Relaxed structures from a DFT study of Ge on Si's site at the Frank partial of interstitial type in Si (Fd-3m)

They can include metastable forms and reference structures, such as a clean host or a free molecule. Learned potentials proposed many of the starting structures, and made any amorphous part.

The defect in the dipole's cell (GeSi623), relaxed in r2SCAN:
624
Lattice="20.0514 -20.3168 -0.0005 20.2121 20.3168 -0.0013 0 0 15.3992" pbc="T T T"
Si 25.357 -12.39 0.02
Si 18.646 -9.76 0.018
Si 14.114 -9.166 0.003
Si 20.895 -9.011 0.039
Si 14.131 -6.774 0.042
Si 25.558 6.789 0.041
Si 18.796 9.021 0.039
Si 25.577 9.181 0.002
Si 21.044 9.771 0.017
Si 14.336 12.402 0.02
Si 25.372 -10.047 0.058
Si 27.656 -9.517 0.102
Si 27.653 -7.134 0.118
Si 20.917 -6.661 0.079
Si 29.917 -6.553 0.131
Si 23.196 -5.974 0.099
Si 16.365 -5.9 0.067
Si 23.235 -3.599 0.139
Si 16.379 -3.519 0.118
Si 11.797 -2.813 0.12
Si 18.656 -2.739 0.128
Si 21.031 2.75 0.127
Si 27.893 2.872 0.116
Si 23.309 3.532 0.116
Si 16.449 3.605 0.139
Si 23.325 5.913 0.066
Si 16.492 5.981 0.099
Si 9.776 6.564 0.132
Si 18.771 6.67 0.078
Si 12.04 7.146 0.119
Si 12.036 9.528 0.102
Si 14.32 10.058 0.058
Si 29.937 -4.155 0.175
Si 25.521 -2.894 0.165
Si 18.705 -0.366 0.191
Si 20.979 0.378 0.191
Si 14.163 2.896 0.167
Si 9.757 4.167 0.176
Si 25.47 -0.48 0.275
Si 14.172 0.474 0.279
Si 11.912 -0.295 0.425
Ge 27.762 0.316 0.439
Si 8.302 -1.339 1.473
Si 31.386 1.345 1.47
Si 6.015 -1.136 1.597
Si 33.675 1.146 1.597
Si 19.75 -19.147 1.75
Si 35.852 -1.946 1.737
Si 33.743 -1.115 1.654
Si 5.956 1.126 1.656
Si 3.847 1.957 1.739
Si 37.816 1.98 1.731
Si 22.091 18.349 1.731
Si 19.945 19.159 1.749
Si 17.562 -15.996 1.836
Si 6.386 -4.768 1.84
Si 8.504 -3.635 1.839
Si 31.188 3.644 1.837
Si 33.306 4.779 1.839
Si 22.132 16.008 1.835
Si 24.119 -16.06 1.869
Si 19.756 -15.203 1.854
Si 13.079 -13.211 1.867
Si 26.442 -13.25 1.944
Si 19.754 -12.872 1.897
Si 15.262 -12.234 1.888
Si 21.988 -12.143 1.919
Si 15.27 -9.876 1.925
Si 10.807 -9.576 1.891
Si 17.499 -9.019 1.947
Si 10.854 -7.197 1.888
Si 33.332 -4.73 1.897
Si 35.627 -4.245 1.868
Si 6.363 4.741 1.898
Si 28.837 7.213 1.887
Si 22.192 9.032 1.946
Si 28.884 9.591 1.891
Si 24.42 9.889 1.924
Si 17.705 12.155 1.918
Si 24.43 12.246 1.886
Si 19.939 12.884 1.896
Si 26.613 13.223 1.865
Si 13.251 13.261 1.944
Si 19.937 15.215 1.853
Si 28.739 -10.437 2.031
Si 22.009 -9.808 1.961
Si 24.284 -9.181 1.985
Si 31 -7.489 2.04
Si 24.306 -6.817 2.021
Si 17.515 -6.658 1.988
Si 26.586 -6.198 2.047
Si 12.975 -6.033 1.971
Si 19.777 -5.883 2.007
Si 12.965 -3.596 2.035
Si 19.808 -3.519 2.049
Si 15.225 -2.737 2.05
Si 24.465 2.749 2.047
Si 19.879 3.53 2.049
Si 26.723 3.619 2.037
Si 19.913 5.894 2.006
Si 26.713 6.054 1.973
Si 13.106 6.21 2.047
Si 22.175 6.67 1.987
Si 15.386 6.829 2.021
Si 8.693 7.5 2.041
Si 15.408 9.192 1.985
Si 17.683 9.82 1.96
Si 10.954 10.448 2.031
Si 26.621 -3.79 2.082
Si 28.903 -3.154 2.139
Si 22.095 -2.788 2.068
Si 22.113 -0.41 2.127
Si 17.566 0.422 2.124
Si 17.592 2.799 2.067
Si 10.791 3.158 2.136
Si 13.069 3.802 2.083
Si 15.301 -0.341 2.177
Si 24.376 0.352 2.179
Si 10.877 0.72 2.424
Si 28.833 -0.723 2.461
Si 8.828 -0.069 3.335
Si 30.879 0.08 3.344
Si 5.039 -1.927 3.544
Si 34.655 1.938 3.543
Si 32.548 -1.586 3.576
Si 2.884 -1.158 3.647
Si 36.81 1.17 3.645
Si 7.156 1.596 3.575
Si 20.762 -18.342 3.679
Si 36.848 -1.143 3.662
Si 2.848 1.155 3.663
Si 18.934 18.355 3.678
Si 20.833 -16 3.774
Si 23.049 -15.261 3.797
Si 16.467 -15.229 3.767
Si 16.43 -12.908 3.808
Si 23.078 -12.948 3.841
Si 18.642 -12.1 3.826
Si 11.953 -10.235 3.817
Si 9.706 -6.542 3.803
Si 5.183 -4.216 3.756
Si 9.726 -4.151 3.788
Si 32.249 -3.871 3.819
Si 7.445 3.882 3.819
Si 29.966 4.164 3.785
Si 34.511 4.228 3.754
Si 29.986 6.555 3.801
Si 32.121 7.717 3.795
Si 27.738 10.249 3.816
Si 21.05 12.112 3.825
Si 27.783 12.613 3.795
Si 23.262 12.92 3.807
Si 16.615 12.96 3.841
Si 23.227 15.242 3.765
Si 16.645 15.273 3.796
Si 18.862 16.012 3.774
Si 25.358 -12.39 3.87
Si 25.372 -10.047 3.908
Si 18.647 -9.759 3.868
Si 14.114 -9.167 3.853
Si 20.896 -9.01 3.889
Si 14.131 -6.774 3.892
Si 20.92 -6.659 3.929
Si 23.199 -5.97 3.949
Si 16.365 -5.9 3.917
Si 23.325 5.912 3.916
Si 16.492 5.981 3.949
Si 18.771 6.67 3.928
Si 25.557 6.792 3.894
Si 18.796 9.021 3.888
Si 25.576 9.183 3.853
Si 21.044 9.771 3.867
Si 14.321 10.058 3.908
Si 14.336 12.402 3.87
Si 27.656 -9.517 3.952
Si 27.653 -7.134 3.969
Si 29.918 -6.555 3.982
Si 29.937 -4.159 4.029
Si 23.24 -3.594 3.989
Si 16.378 -3.52 3.968
Si 25.527 -2.885 4.017
Si 11.797 -2.813 3.97
Si 18.656 -2.739 3.978
Si 18.703 -0.366 4.043
Si 20.977 0.378 4.044
Si 21.032 2.75 3.978
Si 27.894 2.827 3.968
Si 14.163 2.896 4.017
Si 23.311 3.531 3.966
Si 16.448 3.605 3.99
Si 9.757 4.167 4.026
Si 9.776 6.564 3.981
Si 12.04 7.146 3.969
Si 12.037 9.528 3.952
Si 25.516 -0.463 4.126
Si 14.172 0.474 4.129
Si 11.912 -0.295 4.274
Si 27.776 0.308 4.282
Si 8.303 -1.339 5.322
Si 31.398 1.352 5.327
Si 6.015 -1.136 5.447
Si 33.684 1.148 5.449
Si 33.744 -1.114 5.507
Si 5.956 1.126 5.505
Si 19.75 -19.147 5.599
Si 35.852 -1.945 5.589
Si 3.847 1.957 5.588
Si 37.816 1.98 5.581
Si 22.092 18.35 5.581
Si 19.945 19.159 5.599
Si 24.119 -16.06 5.719
Si 17.562 -15.996 5.686
Si 19.757 -15.203 5.704
Si 13.08 -13.21 5.717
Si 19.754 -12.872 5.747
Si 15.262 -12.233 5.737
Si 10.807 -9.577 5.741
Si 10.854 -7.197 5.737
Si 6.386 -4.768 5.69
Si 33.331 -4.73 5.747
Si 35.627 -4.245 5.718
Si 8.504 -3.635 5.689
Si 31.189 3.648 5.688
Si 6.363 4.741 5.747
Si 33.308 4.781 5.689
Si 28.838 7.21 5.736
Si 28.885 9.589 5.74
Si 24.429 12.247 5.737
Si 19.939 12.884 5.746
Si 26.613 13.223 5.715
Si 19.938 15.215 5.703
Si 22.132 16.008 5.684
Si 26.442 -13.25 5.794
Si 21.988 -12.143 5.769
Si 15.271 -9.876 5.775
Si 22.009 -9.808 5.811
Si 24.285 -9.18 5.835
Si 17.499 -9.019 5.796
Si 17.516 -6.657 5.838
Si 12.975 -6.033 5.82
Si 26.716 6.047 5.819
Si 22.175 6.669 5.837
Si 22.192 9.031 5.795
Si 15.408 9.192 5.835
Si 17.683 9.82 5.81
Si 24.42 9.89 5.775
Si 17.705 12.155 5.768
Si 13.252 13.261 5.794
Si 28.739 -10.437 5.88
Si 31 -7.49 5.891
Si 24.306 -6.817 5.871
Si 26.586 -6.198 5.896
Si 19.778 -5.882 5.857
Si 26.623 -3.79 5.932
Si 12.965 -3.596 5.885
Si 19.81 -3.518 5.899
Si 22.098 -2.787 5.917
Si 15.225 -2.737 5.9
Si 24.466 2.749 5.898
Si 17.592 2.799 5.917
Si 19.88 3.53 5.898
Si 26.726 3.609 5.883
Si 13.069 3.802 5.933
Si 19.912 5.894 5.856
Si 13.106 6.21 5.897
Si 15.386 6.829 5.871
Si 8.693 7.5 5.891
Si 10.954 10.447 5.881
Si 28.901 -3.145 5.986
Si 22.122 -0.41 5.973
Si 15.3 -0.341 6.027
Si 17.565 0.422 5.975
Si 24.389 0.353 6.025
Si 10.791 3.158 5.986
Si 28.815 -0.705 6.278
Si 10.877 0.72 6.274
Si 8.828 -0.069 7.185
Si 30.867 0.082 7.187
Si 5.039 -1.926 7.394
Si 32.539 -1.585 7.425
Si 7.155 1.596 7.425
Si 34.659 1.939 7.396
Si 20.763 -18.342 7.528
Si 2.885 -1.158 7.497
Si 36.849 -1.143 7.513
Si 2.848 1.155 7.513
Si 36.813 1.17 7.496
Si 18.935 18.354 7.529
Si 20.833 -16 7.624
Si 23.049 -15.261 7.646
Si 16.467 -15.229 7.616
Si 5.182 -4.216 7.606
Si 9.727 -4.152 7.637
Si 29.966 4.164 7.636
Si 34.511 4.229 7.605
Si 32.121 7.717 7.645
Si 27.783 12.612 7.645
Si 23.227 15.242 7.615
Si 16.645 15.273 7.646
Si 18.862 16.012 7.624
Si 16.43 -12.907 7.658
Si 23.078 -12.948 7.691
Si 25.358 -12.39 7.72
Si 18.643 -12.099 7.676
Si 11.953 -10.235 7.667
Si 18.648 -9.759 7.718
Si 14.114 -9.167 7.703
Si 20.896 -9.009 7.739
Si 14.131 -6.774 7.742
Si 9.706 -6.542 7.652
Si 32.248 -3.871 7.668
Si 7.445 3.882 7.669
Si 29.986 6.555 7.651
Si 25.559 6.787 7.741
Si 18.796 9.021 7.738
Si 25.577 9.18 7.702
Si 21.044 9.771 7.717
Si 27.738 10.248 7.665
Si 21.05 12.112 7.675
Si 14.336 12.402 7.72
Si 23.262 12.921 7.657
Si 16.615 12.96 7.691
Si 25.372 -10.047 7.758
Si 27.656 -9.517 7.802
Si 27.653 -7.134 7.818
Si 20.92 -6.658 7.778
Si 29.917 -6.552 7.83
Si 23.199 -5.969 7.799
Si 16.366 -5.9 7.767
Si 23.242 -3.593 7.839
Si 16.379 -3.519 7.817
Si 11.797 -2.813 7.819
Si 18.657 -2.738 7.828
Si 21.033 2.75 7.827
Si 27.894 2.826 7.819
Si 23.311 3.531 7.816
Si 16.448 3.605 7.839
Si 23.325 5.912 7.765
Si 16.492 5.981 7.799
Si 9.776 6.564 7.831
Si 18.771 6.67 7.778
Si 12.04 7.145 7.819
Si 12.037 9.527 7.802
Si 14.321 10.058 7.758
Si 29.936 -4.155 7.875
Si 25.529 -2.884 7.866
Si 18.707 -0.366 7.891
Si 20.983 0.378 7.891
Si 14.163 2.896 7.867
Si 9.757 4.167 7.876
Si 25.518 -0.461 7.978
Si 14.171 0.474 7.979
Si 11.912 -0.295 8.124
Si 27.779 0.307 8.127
Si 8.303 -1.339 9.172
Si 31.393 1.352 9.173
Si 6.015 -1.136 9.297
Si 33.681 1.147 9.297
Si 19.752 -19.147 9.449
Si 35.848 -1.945 9.437
Si 33.739 -1.114 9.355
Si 5.956 1.126 9.355
Si 3.847 1.957 9.438
Si 37.818 1.98 9.431
Si 22.093 18.349 9.431
Si 19.946 19.159 9.448
Si 17.563 -15.995 9.535
Si 6.386 -4.768 9.54
Si 8.504 -3.635 9.539
Si 31.189 3.648 9.538
Si 33.307 4.781 9.539
Si 22.132 16.008 9.534
Si 24.119 -16.06 9.569
Si 19.757 -15.203 9.553
Si 13.08 -13.21 9.566
Si 26.442 -13.25 9.644
Si 19.754 -12.872 9.597
Si 15.263 -12.233 9.587
Si 21.988 -12.143 9.619
Si 15.271 -9.875 9.625
Si 10.807 -9.576 9.591
Si 17.499 -9.019 9.646
Si 10.854 -7.197 9.587
Si 33.331 -4.729 9.596
Si 35.626 -4.245 9.568
Si 6.363 4.741 9.597
Si 28.838 7.21 9.586
Si 22.192 9.032 9.645
Si 28.885 9.59 9.589
Si 24.42 9.89 9.623
Si 17.705 12.155 9.618
Si 24.429 12.247 9.585
Si 19.939 12.884 9.596
Si 26.613 13.223 9.565
Si 13.251 13.261 9.644
Si 19.938 15.215 9.553
Si 28.739 -10.437 9.73
Si 22.009 -9.808 9.66
Si 24.284 -9.18 9.685
Si 31 -7.49 9.739
Si 24.306 -6.817 9.721
Si 17.516 -6.657 9.687
Si 26.586 -6.198 9.746
Si 12.975 -6.033 9.67
Si 19.778 -5.882 9.706
Si 12.965 -3.596 9.734
Si 19.81 -3.518 9.748
Si 15.225 -2.737 9.749
Si 24.466 2.749 9.748
Si 19.88 3.53 9.748
Si 26.726 3.609 9.734
Si 19.913 5.894 9.706
Si 26.716 6.047 9.669
Si 13.106 6.21 9.747
Si 22.175 6.67 9.686
Si 15.386 6.829 9.721
Si 8.693 7.5 9.741
Si 15.408 9.192 9.685
Si 17.683 9.82 9.66
Si 10.954 10.447 9.73
Si 26.623 -3.79 9.781
Si 28.902 -3.147 9.835
Si 22.098 -2.787 9.767
Si 22.122 -0.41 9.823
Si 17.566 0.422 9.823
Si 17.592 2.799 9.767
Si 10.791 3.158 9.835
Si 13.069 3.802 9.782
Si 15.3 -0.341 9.876
Si 24.389 0.353 9.876
Si 28.816 -0.707 10.124
Si 10.877 0.72 10.124
Si 8.828 -0.069 11.035
Si 30.867 0.082 11.036
Si 5.039 -1.927 11.244
Si 34.659 1.94 11.242
Si 32.539 -1.585 11.274
Si 2.885 -1.158 11.347
Si 36.813 1.171 11.345
Si 7.155 1.597 11.275
Si 20.762 -18.342 11.379
Si 36.849 -1.143 11.36
Si 2.848 1.155 11.363
Si 18.935 18.354 11.377
Si 20.833 -16 11.474
Si 23.049 -15.262 11.496
Si 16.468 -15.229 11.466
Si 16.43 -12.907 11.508
Si 23.078 -12.948 11.541
Si 18.643 -12.099 11.526
Si 11.953 -10.234 11.516
Si 9.706 -6.542 11.502
Si 5.183 -4.216 11.456
Si 9.726 -4.151 11.487
Si 32.248 -3.871 11.518
Si 7.445 3.882 11.519
Si 29.966 4.165 11.486
Si 34.512 4.229 11.454
Si 29.986 6.556 11.501
Si 32.121 7.718 11.494
Si 27.738 10.249 11.515
Si 21.05 12.112 11.525
Si 27.783 12.613 11.494
Si 23.262 12.92 11.507
Si 16.615 12.96 11.54
Si 23.227 15.242 11.465
Si 16.645 15.273 11.496
Si 18.861 16.012 11.473
Si 25.357 -12.391 11.57
Si 25.372 -10.047 11.607
Si 18.647 -9.759 11.567
Si 14.114 -9.166 11.553
Si 20.896 -9.01 11.588
Si 14.131 -6.774 11.592
Si 20.92 -6.659 11.628
Si 23.199 -5.97 11.649
Si 16.365 -5.9 11.616
Si 23.325 5.913 11.615
Si 16.492 5.981 11.649
Si 18.771 6.67 11.628
Si 25.558 6.791 11.588
Si 18.796 9.021 11.588
Si 25.577 9.182 11.55
Si 21.044 9.771 11.567
Si 14.321 10.058 11.608
Si 14.336 12.402 11.569
Si 27.656 -9.517 11.652
Si 27.653 -7.135 11.668
Si 29.917 -6.555 11.678
Si 29.936 -4.16 11.723
Si 23.241 -3.594 11.688
Si 16.379 -3.519 11.667
Si 25.528 -2.885 11.716
Si 11.797 -2.813 11.669
Si 18.656 -2.739 11.677
Si 18.704 -0.366 11.74
Si 20.978 0.378 11.738
Si 21.032 2.75 11.676
Si 27.895 2.826 11.669
Si 14.163 2.896 11.716
Si 23.31 3.532 11.666
Si 16.449 3.605 11.689
Si 9.757 4.167 11.726
Si 9.776 6.564 11.681
Si 12.04 7.146 11.668
Si 12.036 9.528 11.652
Si 25.519 -0.463 11.828
Si 14.172 0.474 11.828
Si 11.912 -0.295 11.974
Si 27.781 0.304 11.974
Si 8.302 -1.339 13.022
Si 31.396 1.354 13.021
Si 6.015 -1.136 13.147
Si 33.683 1.148 13.145
Si 33.743 -1.114 13.201
Si 5.956 1.126 13.205
Si 19.75 -19.147 13.299
Si 35.851 -1.945 13.285
Si 3.846 1.957 13.288
Si 37.816 1.98 13.281
Si 22.092 18.349 13.281
Si 19.945 19.159 13.298
Si 24.119 -16.06 13.418
Si 17.562 -15.996 13.385
Si 19.756 -15.203 13.403
Si 13.08 -13.209 13.416
Si 19.753 -12.872 13.447
Si 15.263 -12.233 13.437
Si 10.807 -9.576 13.44
Si 10.854 -7.197 13.437
Si 6.386 -4.768 13.39
Si 33.331 -4.73 13.445
Si 35.627 -4.245 13.417
Si 8.504 -3.635 13.389
Si 31.191 3.651 13.387
Si 6.363 4.741 13.447
Si 33.309 4.782 13.388
Si 28.838 7.212 13.435
Si 28.885 9.591 13.439
Si 24.43 12.246 13.436
Si 19.939 12.884 13.446
Si 26.613 13.223 13.415
Si 19.937 15.215 13.402
Si 22.132 16.008 13.384
Si 26.442 -13.25 13.494
Si 21.988 -12.144 13.469
Si 15.271 -9.875 13.474
Si 22.009 -9.809 13.51
Si 24.284 -9.182 13.535
Si 17.499 -9.019 13.496
Si 17.515 -6.657 13.537
Si 12.975 -6.033 13.52
Si 26.714 6.053 13.516
Si 22.174 6.67 13.536
Si 22.192 9.032 13.495
Si 15.408 9.192 13.535
Si 17.683 9.82 13.51
Si 24.42 9.889 13.473
Si 17.705 12.155 13.468
Si 13.251 13.261 13.493
Si 28.739 -10.437 13.58
Si 30.999 -7.489 13.589
Si 24.305 -6.818 13.57
Si 26.585 -6.2 13.596
Si 19.777 -5.883 13.556
Si 26.622 -3.793 13.63
Si 12.965 -3.596 13.584
Si 19.808 -3.519 13.598
Si 22.096 -2.788 13.616
Si 15.225 -2.737 13.599
Si 24.463 2.75 13.598
Si 17.592 2.799 13.616
Si 19.879 3.53 13.597
Si 26.722 3.618 13.577
Si 13.069 3.802 13.632
Si 19.912 5.894 13.556
Si 13.106 6.21 13.597
Si 15.386 6.829 13.571
Si 8.693 7.5 13.591
Si 10.954 10.448 13.58
Si 28.902 -3.152 13.68
Si 22.114 -0.411 13.669
Si 15.301 -0.341 13.726
Si 17.566 0.422 13.673
Si 24.377 0.352 13.718
Si 10.791 3.158 13.685
Si 28.834 -0.719 13.954
Si 10.877 0.72 13.973
Si 8.828 -0.069 14.884
Si 30.874 0.073 14.876
Si 5.039 -1.927 15.094
Si 32.546 -1.588 15.122
Si 7.156 1.596 15.125
Si 34.655 1.938 15.095
Si 20.762 -18.342 15.229
Si 2.884 -1.158 15.196
Si 36.849 -1.143 15.21
Si 2.848 1.155 15.213
Si 36.81 1.17 15.195
Si 18.934 18.354 15.227
Si 20.833 -16 15.324
Si 23.049 -15.262 15.346
Si 16.466 -15.229 15.316
Si 5.182 -4.216 15.305
Si 9.726 -4.151 15.337
Si 29.971 4.177 15.335
Si 34.51 4.228 15.304
Si 32.123 7.721 15.344
Si 27.783 12.613 15.344
Si 23.227 15.242 15.315
Si 16.645 15.273 15.345
Si 18.861 16.012 15.323
Si 16.429 -12.908 15.358
Si 23.078 -12.948 15.391
Si 18.642 -12.1 15.376
Si 11.954 -10.233 15.366
Si 9.706 -6.542 15.352
Si 32.249 -3.872 15.367
Si 7.445 3.882 15.369
Si 29.988 6.564 15.351
Si 27.738 10.248 15.365
Si 21.05 12.112 15.375
Si 23.262 12.92 15.357
Si 16.615 12.96 15.39
